Relaxed surfaces of RuAc5S4 (C2/m)

Miller indices refer to the conventional cell with roughly a = 7.6 Å, b = 21.8 Å, c = 7.6 Å, beta = 109.5°. A slab's termination, or an adsorbate's site, needn't be the most stable one. Unless it was free, the lattice is the bulk crystal's, which may come from another functional.

A (010) slab with N added as an adsorbate (10 Ac, 1 N, 2 Ru and 8 S atoms), relaxed in RPBE with the first 12 atoms held:
21
Lattice="7.6311 0 0 -2.4366 7.2551 0 0 0 24.6084" pbc="T T F"
S 3.816 0 6.762
Ac 1.292 1.802 6.806
S -1.218 3.628 6.766
Ac 3.902 5.453 6.806
Ru 0 0 8.661
Ac 5.311 1.671 8.76
S 2.597 3.628 8.846
Ac -0.116 5.584 8.76
S 3.816 0 11.054
Ac 1.23 1.715 11.054
S -1.218 3.628 11.054
Ac 3.965 5.54 11.054
Ru -2.353 7.196 13.091
S 2.53 3.677 13.276
Ac -0.111 5.579 13.252
Ac 5.287 1.688 13.592
N 6.942 0.498 15.068
Ac 1.153 1.832 15.342
Ac 3.833 5.579 15.341
S -1.284 3.845 15.387
S 1.15 7.246 15.39

A (010) slab (10 Ac, 2 Ru and 8 S atoms), relaxed in RPBE with the first 12 atoms held:
20
Lattice="7.6311 0 0 -2.4366 7.2551 0 0 0 24.6084" pbc="T T F"
S 3.816 0 6.762
Ac 1.292 1.802 6.806
S -1.218 3.628 6.766
Ac 3.902 5.453 6.806
Ru 0 0 8.661
Ac 5.311 1.671 8.76
S 2.597 3.628 8.846
Ac -0.116 5.584 8.76
S 3.816 0 11.054
Ac 1.23 1.715 11.054
S -1.218 3.628 11.054
Ac 3.965 5.54 11.054
Ac 5.308 1.673 13.346
S 2.592 3.631 13.259
Ac -0.114 5.582 13.346
Ru 7.629 0.002 13.45
S 3.814 0.003 15.348
Ac 1.294 1.809 15.299
S 6.41 3.629 15.343
Ac 3.897 5.449 15.299
